Relaxed point defects in Ca3LiSbO6 (R-3c)

Each is one defect in a periodic cell, named by the atoms that it adds and removes. Nearby atoms may have rearranged, and its site needn't be the most stable one. Unless it was free, the lattice is the bulk crystal's, which may come from another functional.

One interstitial H atom (Ca24HLi8O48Sb8, charge +1), loosely relaxed in r2SCAN:
89
Lattice="0 0 -10.8247 -9.3875 5.4199 -3.6082 9.3875 5.4199 -3.6082" pbc="T T T"
O -0.535 9.318 -16.903
Sb 4.63 8.166 -16.25
Ca -1.628 8.003 -15.336
O -4.14 6.59 -15.143
O 5.344 6.685 -15.14
O 3.085 8.323 -15.046
O -1.01 9.604 -13.778
Ca -3.093 5.314 -13.552
H -6.86 4.951 -13.473
Ca 6.319 5.304 -13.546
Li -4.709 8.104 -13.527
Ca 1.408 8.118 -13.512
Li 4.683 8.1 -13.545
O -0.583 3.874 -13.291
O -7.667 5.581 -13.272
O 1.566 5.662 -13.273
O -1.062 6.641 -13.295
Sb 4.713 2.732 -12.637
O -3.686 6.902 -11.97
O 5.73 6.88 -12.007
O 3.083 7.841 -11.962
Ca -1.659 2.598 -11.732
Li -0.007 5.412 -11.732
Ca 3.246 5.415 -11.721
Li 9.29 5.367 -11.685
Ca -1.635 8.233 -11.735
O 3.122 2.965 -11.484
O 5.751 3.943 -11.48
O -3.76 4.041 -11.529
Ca -5.998 5.418 -11.499
O 0.532 9.317 -11.463
Sb 4.697 8.126 -10.861
O -1.053 4.138 -10.156
O 1.583 5.109 -10.167
O -0.58 6.897 -10.183
O -7.77 5.155 -10.113
Ca 1.448 2.712 -9.908
Ca -3.035 5.542 -9.919
Ca 6.319 5.53 -9.924
Ca 1.63 8.002 -9.933
O 4.134 6.629 -9.688
O -3.078 8.442 -9.704
O -0.856 1.215 -9.61
O -5.215 6.648 -9.635
Sb -0.007 5.399 -9.028
O -4.154 4.217 -8.407
O 5.231 4.245 -8.365
O 1.045 9.578 -8.354
O 3.084 2.416 -8.315
Li 4.68 8.071 -8.173
Ca -1.61 2.802 -8.108
Ca -6.32 5.314 -8.112
Ca 3.054 5.303 -8.127
Ca -1.444 8.113 -8.139
O 0.555 3.901 -7.868
O -1.597 5.686 -7.886
O 7.78 5.712 -7.863
O 1.027 6.654 -7.91
Sb 4.698 2.738 -7.208
Sb 0.009 10.808 -7.239
O -5.717 6.933 -6.591
O 3.659 6.88 -6.559
O -3.088 7.884 -6.566
O -0.553 1.515 -6.526
Ca 1.628 2.602 -6.3
Ca -3.254 5.415 -6.334
Li -0.034 5.362 -6.311
Ca 6.103 5.438 -6.324
Ca 1.594 8.139 -6.319
O -3.088 2.974 -6.131
O -5.701 3.966 -6.099
O 3.675 3.977 -6.059
Sb 0 0.002 -5.387
O -1.598 5.139 -4.763
O 1.025 4.167 -4.742
O 7.795 5.204 -4.742
Ca -6.328 5.605 -4.701
O 0.548 6.916 -4.737
Ca -1.462 2.722 -4.53
Li 4.671 2.699 -4.514
Ca 3.053 5.544 -4.494
O 1.026 1.226 -4.221
Sb -0.018 5.402 -3.603
O -3.217 2.63 -3.034
O -5.547 4.281 -2.881
O 4.149 4.268 -2.93
Li -0.018 0.009 -2.734
Ca 1.618 2.85 -2.705
O 0.649 1.485 -1.093

One interstitial H atom (Ca24HLi8O48Sb8, charge -1), relaxed in r2SCAN:
89
Lattice="0 0 -10.8247 -9.3875 5.4199 -3.6082 9.3875 5.4199 -3.6082" pbc="T T T"
Ca -1.402 8.148 -15.371
H 0.728 9.071 -15.305
O 5.32 6.565 -15.175
O -4.113 6.575 -15.126
O 3.218 8.309 -14.949
O -1.114 9.686 -13.717
Ca 6.335 5.279 -13.571
Ca -3.047 5.295 -13.543
Li -4.681 8.131 -13.543
Li 4.653 8.109 -13.496
Ca 1.425 8.154 -13.533
O -0.955 6.774 -13.441
O -7.854 5.68 -13.259
O 1.602 5.711 -13.32
O -0.6 4.003 -13.185
Sb -4.684 2.708 -12.609
O -3.649 6.854 -11.952
O 5.627 6.853 -12.011
O 3.052 7.907 -11.887
O 0.618 1.638 -11.837
Li 0.059 5.395 -11.757
Ca -1.653 8.229 -11.788
Ca -1.626 2.572 -11.719
Li -9.226 5.349 -11.699
Ca -6.205 5.352 -11.678
Ca 3.263 5.446 -11.749
O 5.863 3.918 -11.58
O -3.599 3.93 -11.492
O 0.46 9.298 -11.468
O 3.218 3.021 -11.38
Sb -4.695 8.119 -10.837
O 1.571 5.137 -10.219
O -0.648 6.845 -10.243
O -1.019 4.08 -10.07
O -7.715 5.28 -9.962
Ca 1.477 2.718 -9.892
Ca -3.048 5.493 -9.932
Ca 6.291 5.52 -9.946
Ca 1.614 8.062 -9.923
O -3.075 8.499 -9.772
O -1.088 1.188 -9.664
O 4.126 6.629 -9.655
O -5.171 6.665 -9.581
Sb 0.006 5.416 -9.043
O 5.164 4.169 -8.468
O -4.142 4.214 -8.363
O 1.079 9.702 -8.414
O 3.074 2.317 -8.29
Ca -1.479 8.106 -8.208
Ca -1.604 2.778 -8.109
Ca -6.312 5.338 -8.052
Ca 3.028 5.336 -8.105
Li -4.676 8.088 -8.118
Li 4.681 8.094 -8.1
O 1.022 6.756 -8.004
O -1.561 5.681 -7.864
O 7.697 5.747 -7.937
O 0.663 3.988 -7.83
Sb -4.693 2.71 -7.205
O -3.204 7.786 -6.706
O -0.478 1.566 -6.526
O -5.814 6.902 -6.475
O 3.637 6.918 -6.548
Li 0.011 5.413 -6.377
Ca 6.111 5.451 -6.359
O -0.77 9.292 -6.384
Ca 1.659 2.565 -6.279
Ca -3.229 5.397 -6.299
Li 9.367 5.429 -6.314
Ca 1.585 8.279 -6.271
O -3.046 2.922 -6.144
O 3.667 3.985 -6.116
O -5.64 3.972 -6.013
Sb -0.032 0.023 -5.36
Sb -4.66 8.117 -5.416
O 0.648 6.645 -4.986
O 7.87 5.336 -4.923
O -1.607 5.051 -4.728
O 1.02 3.993 -4.628
Ca -1.417 2.695 -4.51
Ca -6.307 5.548 -4.468
Ca 3.045 5.534 -4.521
O 0.926 1.191 -4.091
Sb 0.012 5.379 -3.642
O -3.155 2.513 -3.018
O 4.106 4.227 -2.917
O -5.328 4.256 -2.835
Ca 1.633 2.829 -2.649
Sb -0.014 0.037 -0.04

One interstitial H atom (Ca24HLi8O48Sb8, atomic moments summing to 0.8 μB), loosely relaxed in r2SCAN:
89
Lattice="0 0 -10.8247 -9.3875 5.4199 -3.6082 9.3875 5.4199 -3.6082" pbc="T T T"
Sb 0.001 10.834 -18.029
Ca -1.635 7.961 -15.354
O 5.289 6.663 -15.079
O 3.132 8.438 -15.053
O -0.97 9.601 -13.836
O 4.075 4.307 -13.658
Ca -3.1 5.302 -13.577
H -6.499 4.942 -13.496
Ca 6.297 5.295 -13.544
Li 4.699 8.116 -13.539
Ca 1.43 8.157 -13.53
O -0.675 3.889 -13.362
O -7.244 5.629 -13.299
O -1.122 6.647 -13.341
O 1.491 5.645 -13.179
Sb 4.697 2.738 -12.63
O -3.776 6.88 -12.01
O 0.61 1.634 -11.893
O 5.634 6.79 -11.917
O 3.054 7.832 -11.944
Ca -1.622 8.229 -11.767
Ca -1.626 2.568 -11.722
Li 0.003 5.434 -11.724
Ca 3.235 5.426 -11.691
Li 8.977 5.451 -11.709
O -3.678 4.014 -11.58
O 5.815 3.903 -11.495
O 0.501 9.317 -11.472
O 3.195 2.968 -11.373
Ca -5.959 5.427 -11.442
Sb 4.675 8.129 -10.846
O -1.021 4.138 -10.164
O -0.525 6.867 -10.248
O 1.627 5.069 -10.088
O -7.711 5.181 -10.031
Ca -3.008 5.53 -9.953
Ca 1.495 2.66 -9.881
Li 4.669 2.715 -9.9
Ca 6.286 5.517 -9.923
Ca 1.63 8.005 -9.937
Li 0.001 10.728 -9.918
O -2.989 8.421 -9.817
O -1.163 1.219 -9.583
O -5.138 6.655 -9.576
O 4.079 6.709 -9.595
Sb -0.003 5.398 -9.027
Sb 9.381 5.421 -9.015
O -4.122 4.137 -8.481
O 1.059 9.616 -8.458
O 5.175 4.231 -8.4
O 3.024 2.481 -8.169
Ca -1.668 2.844 -8.115
Ca -6.327 5.349 -8.094
Ca 3.038 5.306 -8.084
Li -4.749 8.084 -8.094
Ca -1.44 8.133 -8.15
Li 4.687 8.093 -8.122
O 7.724 5.669 -7.96
O -1.636 5.713 -7.948
O 0.99 6.679 -7.897
O 0.493 3.931 -7.8
Sb 4.709 2.743 -7.185
O -3.2 7.898 -6.682
O -0.554 1.497 -6.579
O -5.813 6.991 -6.57
O 3.598 6.843 -6.478
Ca -3.26 5.422 -6.363
Ca 1.599 2.614 -6.275
Li -0.059 5.337 -6.327
Ca 6.123 5.42 -6.322
Ca 1.581 8.199 -6.322
O -5.685 4.058 -6.186
O -3.1 3.002 -6.124
O -0.619 9.173 -6.133
O 3.78 3.977 -5.961
Sb 4.669 8.124 -5.426
O -1.537 5.175 -4.862
O 7.819 5.203 -4.802
O 1.066 4.186 -4.712
Ca -6.354 5.61 -4.707
O 0.639 6.939 -4.67
Ca -1.468 2.689 -4.523
Ca 3.055 5.547 -4.469
O -4.095 6.564 -4.396
O 0.947 1.255 -4.213
Sb -0.022 5.417 -3.608
O -5.311 4.149 -3.055
O -3.175 2.42 -3.015
Ca 1.584 2.879 -2.686
